Relaxed structures: R-3m KPrTe2(0001) on P63/mmc MoTe2(0001)

4 cells of KPrTe2(0001) on 7 of MoTe2(0001), with [2-1-10] along [5-4-10]; the film is strained by +1.4% and +1.4% in the plane and −1.3% along its normal. The learned potential PET-MAD placed the film on the substrate, for up to three pairs of terminations. DFT then relaxed up to 6 Å on each side of the interface, with the rest of the substrate held and the rest of the film rigid, and the same atoms of each slab alone.

The interface (12 K, 28 Mo, 12 Pr and 80 Te atoms), relaxed in r2SCAN+rVV10:
132
Lattice="-1.7729 9.2123 0 -7.0916 -6.1415 0 0 0 64.8" pbc="T T F"
Te -7.097 -2.047 6.779
Te -3.551 -2.047 6.779
Te -5.324 1.024 6.779
Te -1.778 1.024 6.779
Te -7.097 4.094 6.779
Te -3.551 4.094 6.779
Te -1.778 7.165 6.779
Mo -7.099 -4.094 8.568
Mo -5.326 -1.023 8.568
Mo -1.78 -1.023 8.568
Mo -7.099 2.048 8.568
Mo -3.553 2.048 8.568
Mo -5.326 5.119 8.568
Mo -1.78 5.119 8.568
Te -7.098 -2.047 10.362
Te -3.552 -2.047 10.362
Te -5.325 1.023 10.362
Te -1.779 1.023 10.362
Te -7.098 4.094 10.362
Te -3.552 4.094 10.362
Te -1.779 7.165 10.362
Te -7.092 -4.094 13.84
Te -5.319 -1.024 13.84
Te -1.773 -1.024 13.84
Te -7.092 2.047 13.84
Te -3.546 2.047 13.84
Te -5.319 5.118 13.84
Te -1.773 5.118 13.84
Mo -7.092 -2.047 15.635
Mo -3.546 -2.047 15.635
Mo -5.319 1.024 15.635
Mo -1.773 1.024 15.635
Mo -7.092 4.094 15.635
Mo -3.546 4.094 15.635
Mo -1.773 7.165 15.635
Te -7.092 -4.094 17.43
Te -5.319 -1.024 17.43
Te -1.773 -1.024 17.43
Te -7.092 2.047 17.43
Te -3.546 2.047 17.43
Te -5.319 5.118 17.43
Te -1.773 5.118 17.43
Te -7.092 -2.047 20.959
Te -3.546 -2.047 20.959
Te -5.319 1.024 20.959
Te -1.773 1.024 20.959
Te -7.092 4.094 20.959
Te -3.546 4.094 20.959
Te -1.773 7.165 20.959
Mo -7.092 -4.094 22.755
Mo -5.319 -1.024 22.755
Mo -1.773 -1.024 22.755
Mo -7.092 2.047 22.755
Mo -3.546 2.047 22.755
Mo -5.319 5.118 22.755
Mo -1.773 5.118 22.755
Te -7.092 -2.047 24.55
Te -3.546 -2.047 24.55
Te -5.319 1.024 24.55
Te -1.773 1.024 24.55
Te -7.092 4.094 24.55
Te -3.546 4.094 24.55
Te -1.773 7.165 24.55
Te -7.067 -4.088 28.032
Te -5.311 -1.025 28.032
Te -1.761 -1.033 28.032
Te -7.075 2.048 28.038
Te -3.527 2.054 28.034
Te -5.305 5.116 28.024
Te -1.755 5.119 28.027
Mo -3.547 -2.064 29.825
Mo -7.086 -2.044 29.836
Mo -5.3 1.017 29.827
Mo -1.745 1.023 29.816
Mo -7.067 4.101 29.831
Mo -3.53 4.115 29.828
Mo -1.757 7.15 29.828
Te -7.072 -4.093 31.621
Te -5.306 -1.031 31.621
Te -1.777 -1.033 31.587
Te -7.074 2.048 31.61
Te -3.507 2.061 31.589
Te -5.303 5.117 31.639
Te -1.76 5.122 31.641
K -0.34 -0.258 34.636
K -4.916 1.164 34.622
Te -5.742 -1.378 36.54
Te -2.184 1.762 36.521
Te -3.061 6.332 36.508
Te -6.58 3.306 36.552
Pr -6.607 -3.876 38.283
Pr -3.069 -0.841 38.261
Pr -7.5 0.695 38.271
Pr -3.93 3.816 38.271
Te -3.946 -3.376 40.033
Te -0.401 -0.305 40.033
Te -4.833 1.23 40.033
Te -1.287 4.301 40.033
K -5.72 -1.331 42.288
K -2.174 1.74 42.288
K -6.607 3.275 42.288
K -3.061 6.346 42.288
Te -6.606 -3.891 44.544
Te -3.06 -0.82 44.544
Te -7.493 0.715 44.544
Te -3.947 3.786 44.544
Pr -3.947 -3.377 46.294
Pr -0.401 -0.306 46.294
Pr -4.834 1.229 46.294
Pr -1.288 4.3 46.294
Te -5.719 -1.329 48.046
Te -2.174 1.742 48.046
Te -6.606 3.277 48.046
Te -3.06 6.348 48.046
K -6.606 -3.89 50.301
K -3.061 -0.82 50.301
K -7.493 0.716 50.301
K -3.947 3.787 50.301
Te -3.947 -3.379 52.557
Te -0.401 -0.308 52.557
Te -4.833 1.227 52.557
Te -1.287 4.298 52.557
Pr -5.725 -1.353 54.338
Pr -2.163 1.762 54.314
Pr -6.595 3.297 54.314
Pr -3.066 6.324 54.338
Te -6.597 -3.87 56.083
Te -3.063 -0.829 56.118
Te -7.496 0.706 56.118
Te -3.937 3.807 56.083
K -0.39 -0.28 58.004
K -4.823 1.255 58.004

The strained slab of R-3m KPrTe2(0001) alone (12 K, 12 Pr and 24 Te atoms), relaxed in r2SCAN+rVV10:
48
Lattice="-1.7729 9.2123 0 -7.0916 -6.1415 0 0 0 38.4" pbc="T T F"
K -4.84 1.205 7.55
K -0.41 -0.331 7.551
Te -5.73 -1.359 9.433
Te -2.168 1.76 9.419
Te -6.6 3.295 9.419
Te -3.072 6.318 9.433
Pr -6.599 -3.867 11.188
Pr -3.07 -0.844 11.184
Pr -7.502 0.691 11.183
Pr -3.94 3.81 11.188
Te -3.949 -3.378 12.941
Te -0.403 -0.307 12.941
Te -4.835 1.228 12.941
Te -1.29 4.299 12.941
K -5.722 -1.333 15.195
K -2.177 1.738 15.195
K -6.609 3.273 15.195
K -3.063 6.344 15.195
Te -6.608 -3.893 17.452
Te -3.063 -0.822 17.452
Te -7.495 0.713 17.452
Te -3.949 3.784 17.452
Pr -3.95 -3.378 19.202
Pr -0.404 -0.308 19.202
Pr -4.836 1.228 19.202
Pr -1.29 4.298 19.202
Te -5.722 -1.331 20.953
Te -2.176 1.74 20.953
Te -6.608 3.275 20.953
Te -3.062 6.346 20.953
K -6.609 -3.892 23.208
K -3.063 -0.821 23.208
K -7.495 0.714 23.208
K -3.95 3.785 23.208
Te -3.949 -3.381 25.464
Te -0.403 -0.31 25.464
Te -4.835 1.225 25.464
Te -1.29 4.296 25.464
Pr -5.728 -1.355 27.245
Pr -2.165 1.76 27.221
Pr -6.598 3.296 27.221
Pr -3.068 6.322 27.245
Te -6.599 -3.871 28.991
Te -3.066 -0.831 29.026
Te -7.498 0.704 29.026
Te -3.94 3.806 28.991
K -0.393 -0.282 30.911
K -4.825 1.253 30.911
